Relaxed structures: F-43m ZnS(110) on Pnna BiTaO4(010)

4 cells of ZnS(110) on 3 of BiTaO4(010), with [001] along [100]; the film is strained by +4.9% and −2.0% in the plane and −1.7% along its normal. The learned potential PET-MAD placed the film on the substrate, for up to three pairs of terminations. DFT then relaxed up to 6 Å on each side of the interface, with the rest of the substrate held and the rest of the film rigid, and the same atoms of each slab alone.

The interface (24 Bi, 96 O, 40 S, 24 Ta and 40 Zn atoms), relaxed in r2SCAN+rVV10:
224
Lattice="0 5.6338 0 -14.8889 0 0 0 0 56" pbc="T T F"
Bi -11.312 4.12 7.44
Bi -6.349 4.12 7.44
Bi -1.386 4.12 7.44
O -10.537 2.3 8.024
O -5.574 2.3 8.024
O -0.611 2.3 8.024
O -14.588 4.998 8.166
O -9.625 4.998 8.166
O -4.662 4.998 8.166
O -12.312 3.676 9.248
O -7.349 3.676 9.248
O -2.386 3.676 9.248
O -12.444 0.697 9.272
O -7.481 0.697 9.272
O -2.518 0.697 9.272
Ta -11.178 1.939 9.825
Ta -6.215 1.939 9.825
Ta -1.252 1.939 9.825
Ta -13.755 4.866 9.909
Ta -8.792 4.866 9.909
Ta -3.829 4.866 9.909
O -14.832 3.455 10.54
O -9.87 3.455 10.54
O -4.907 3.455 10.54
O -9.949 0.692 10.588
O -4.986 0.692 10.588
O -0.023 0.692 10.588
O -12.017 2.343 11.592
O -7.054 2.343 11.592
O -2.091 2.343 11.592
O -12.868 5.131 11.692
O -7.905 5.131 11.692
O -2.942 5.131 11.692
Bi -13.529 1.409 12.789
Bi -8.566 1.409 12.789
Bi -3.603 1.409 12.789
Bi -11.286 4.225 12.789
Bi -6.323 4.225 12.789
Bi -1.36 4.225 12.789
O -11.969 0.492 13.932
O -7.006 0.492 13.932
O -2.043 0.492 13.932
O -12.846 3.309 13.932
O -7.883 3.309 13.932
O -2.92 3.309 13.932
O -14.854 2.023 15.083
O -9.891 2.023 15.083
O -4.928 2.023 15.083
O -9.961 4.84 15.083
O -4.998 4.84 15.083
O -0.035 4.84 15.083
Ta -11.167 0.765 15.728
Ta -6.204 0.765 15.728
Ta -1.241 0.765 15.728
Ta -13.648 3.582 15.728
Ta -8.685 3.582 15.728
Ta -3.722 3.582 15.728
O -12.443 2.023 16.373
O -7.48 2.023 16.373
O -2.517 2.023 16.373
O -12.372 4.84 16.373
O -7.409 4.84 16.373
O -2.446 4.84 16.373
O -10.364 0.492 17.523
O -5.401 0.492 17.523
O -0.438 0.492 17.523
O -14.451 3.309 17.523
O -9.488 3.309 17.523
O -4.525 3.309 17.523
Bi -13.768 1.409 18.667
Bi -8.805 1.409 18.667
Bi -3.842 1.409 18.667
Bi -11.047 4.225 18.667
Bi -6.084 4.225 18.667
Bi -1.121 4.225 18.667
O -10.364 2.325 19.81
O -5.401 2.325 19.81
O -0.438 2.325 19.81
O -14.451 5.142 19.81
O -9.488 5.142 19.81
O -4.525 5.142 19.81
O -12.443 0.793 20.961
O -7.48 0.793 20.961
O -2.517 0.793 20.961
O -12.372 3.61 20.961
O -7.409 3.61 20.961
O -2.446 3.61 20.961
Ta -11.167 2.052 21.606
Ta -6.204 2.052 21.606
Ta -1.241 2.052 21.606
Ta -13.648 4.869 21.606
Ta -8.685 4.869 21.606
Ta -3.722 4.869 21.606
O -14.854 0.793 22.251
O -9.891 0.793 22.251
O -4.928 0.793 22.251
O -9.961 3.61 22.251
O -4.998 3.61 22.251
O -0.035 3.61 22.251
O -11.969 2.325 23.401
O -7.006 2.325 23.401
O -2.043 2.325 23.401
O -12.846 5.142 23.401
O -7.883 5.142 23.401
O -2.92 5.142 23.401
Bi -13.529 1.409 24.545
Bi -8.566 1.409 24.545
Bi -3.603 1.409 24.545
Bi -11.286 4.225 24.545
Bi -6.323 4.225 24.545
Bi -1.36 4.225 24.545
O -12.063 0.434 25.746
O -7.039 0.499 25.684
O -2.007 0.509 25.68
O -12.774 3.255 25.724
O -7.884 3.307 25.695
O -2.903 3.287 25.687
O -10.008 2.109 26.707
O -0.017 2.131 26.746
O -5.116 2.279 26.769
O -14.796 4.987 26.771
O -9.95 4.956 26.768
O -4.913 5.103 26.762
Ta -11.107 0.806 27.426
Ta -13.647 3.662 27.444
Ta -8.657 3.719 27.442
Ta -3.739 3.773 27.436
Ta -1.159 0.789 27.491
Ta -6.153 0.874 27.504
O -2.358 4.896 28.024
O -2.569 1.991 28.109
O -7.452 4.947 28.081
O -12.508 1.975 28.159
O -7.644 2.054 28.182
O -12.319 4.791 28.214
O -14.542 3.242 29.132
O -9.737 3.321 29.052
O -5.351 0.785 29.202
O -4.427 3.458 29.159
O -10.395 0.611 29.305
O -0.302 0.556 29.293
Bi -3.638 1.757 29.991
Zn -11.05 4.472 30.011
Bi -13.434 1.676 30.112
Bi -8.726 1.756 30.093
Zn -0.139 4.602 30.459
S -1.942 3.804 31.542
S -12.853 4.086 31.463
S -5.498 3.857 31.782
S -9.238 3.987 31.788
Zn -7.327 5.003 32.306
Zn -3.66 5.03 32.301
S -14.659 1.25 33.315
S -11.055 1.213 33.36
Zn -1.544 2.629 33.528
Zn -12.819 2.694 33.525
S -7.358 1.227 33.599
S -3.53 1.224 33.612
Zn -5.454 2.541 33.671
Zn -9.341 2.634 33.676
Zn -14.683 5.576 35.267
Zn -11.053 5.572 35.29
S -12.87 4.098 35.376
S -5.419 4.065 35.439
S -1.65 4.069 35.371
S -9.185 4.1 35.45
Zn -7.309 5.442 35.477
Zn -3.517 5.426 35.485
S -14.723 1.257 37.264
S -11.001 1.257 37.264
S -7.278 1.257 37.264
S -3.556 1.257 37.264
Zn -12.862 2.67 37.264
Zn -9.139 2.67 37.264
Zn -5.417 2.67 37.264
Zn -1.695 2.67 37.264
S -12.862 4.074 39.131
S -9.139 4.074 39.131
S -5.417 4.074 39.131
S -1.695 4.074 39.131
Zn -14.723 5.487 39.131
Zn -11.001 5.487 39.131
Zn -7.278 5.487 39.131
Zn -3.556 5.487 39.131
S -14.723 1.257 40.999
S -11.001 1.257 40.999
S -7.278 1.257 40.999
S -3.556 1.257 40.999
Zn -12.862 2.67 40.999
Zn -9.139 2.67 40.999
Zn -5.417 2.67 40.999
Zn -1.695 2.67 40.999
S -12.862 4.074 42.866
S -9.139 4.074 42.866
S -5.417 4.074 42.866
S -1.695 4.074 42.866
Zn -14.723 5.487 42.866
Zn -11.001 5.487 42.866
Zn -7.278 5.487 42.866
Zn -3.556 5.487 42.866
Zn -12.861 2.657 44.703
Zn -9.139 2.657 44.703
Zn -5.417 2.657 44.703
Zn -1.694 2.657 44.703
S -14.722 1.238 44.75
S -11 1.238 44.75
S -7.278 1.238 44.75
S -3.556 1.238 44.75
S -12.861 4.072 46.585
S -9.138 4.072 46.585
S -5.416 4.072 46.585
S -1.694 4.072 46.585
Zn -14.721 5.486 46.682
Zn -10.999 5.486 46.682
Zn -7.277 5.486 46.682
Zn -3.555 5.486 46.682
Zn -12.863 2.284 47.992
Zn -9.141 2.284 47.992
Zn -5.418 2.284 47.992
Zn -1.696 2.284 47.992
S -14.723 1.184 48.568
S -11.001 1.184 48.568
S -7.279 1.184 48.568
S -3.557 1.184 48.568

The strained slab of F-43m ZnS(110) alone (40 S and 40 Zn atoms), relaxed in r2SCAN+rVV10:
80
Lattice="0 5.6338 0 -14.8889 0 0 0 0 30.24" pbc="T T F"
S -12.854 4 6.618
S -9.132 4 6.618
S -5.41 4 6.618
S -1.688 4 6.618
Zn -14.716 5.103 7.191
Zn -10.994 5.103 7.191
Zn -7.272 5.103 7.19
Zn -3.55 5.103 7.19
Zn -12.849 2.67 8.503
Zn -9.127 2.67 8.503
Zn -5.405 2.67 8.503
Zn -1.683 2.67 8.503
S -14.712 1.256 8.6
S -10.99 1.256 8.6
S -7.267 1.256 8.6
S -3.545 1.256 8.6
S -12.85 4.056 10.438
S -9.128 4.056 10.438
S -5.405 4.056 10.438
S -1.683 4.056 10.438
Zn -14.71 5.473 10.478
Zn -10.987 5.473 10.478
Zn -7.265 5.473 10.478
Zn -3.543 5.473 10.478
S -14.71 1.257 12.319
S -10.988 1.257 12.319
S -7.266 1.257 12.319
S -3.544 1.257 12.319
Zn -12.849 2.67 12.319
Zn -9.127 2.67 12.319
Zn -5.405 2.67 12.319
Zn -1.683 2.67 12.319
S -12.849 4.074 14.186
S -9.127 4.074 14.186
S -5.405 4.074 14.186
S -1.683 4.074 14.186
Zn -14.71 5.487 14.186
Zn -10.988 5.487 14.186
Zn -7.266 5.487 14.186
Zn -3.544 5.487 14.186
S -14.71 1.257 16.054
S -10.988 1.257 16.054
S -7.266 1.257 16.054
S -3.544 1.257 16.054
Zn -12.849 2.67 16.054
Zn -9.127 2.67 16.054
Zn -5.405 2.67 16.054
Zn -1.683 2.67 16.054
S -12.849 4.074 17.921
S -9.127 4.074 17.921
S -5.405 4.074 17.921
S -1.683 4.074 17.921
Zn -14.71 5.487 17.921
Zn -10.988 5.487 17.921
Zn -7.266 5.487 17.921
Zn -3.544 5.487 17.921
S -14.71 1.238 19.805
S -10.988 1.238 19.805
S -7.266 1.238 19.805
S -3.543 1.238 19.805
Zn -12.849 2.657 19.758
Zn -9.127 2.657 19.758
Zn -5.404 2.657 19.758
Zn -1.682 2.657 19.758
S -12.848 4.072 21.64
S -9.126 4.072 21.64
S -5.404 4.072 21.64
S -1.682 4.072 21.64
Zn -14.709 5.486 21.737
Zn -10.987 5.486 21.737
Zn -7.264 5.486 21.737
Zn -3.542 5.486 21.737
Zn -12.851 2.284 23.047
Zn -9.128 2.284 23.047
Zn -5.406 2.284 23.047
Zn -1.684 2.284 23.047
S -14.711 1.183 23.623
S -10.989 1.183 23.623
S -7.266 1.183 23.623
S -3.544 1.183 23.623
